Relaxed crystal structures

Ru3Pt (Pmma), relaxed in r2SCAN:
{"group": "Pmma", "cell": {"a": 4.315, "b": 2.721, "c": 9.498}, "sites": [["Pt", "2e", 0.25, 0, 0.0845], ["Ru", "2f", 0.25, 0.5, 0.822], ["Ru", "2f", 0.25, 0.5, 0.339], ["Ru", "2e", 0.25, 0, 0.5803]]}
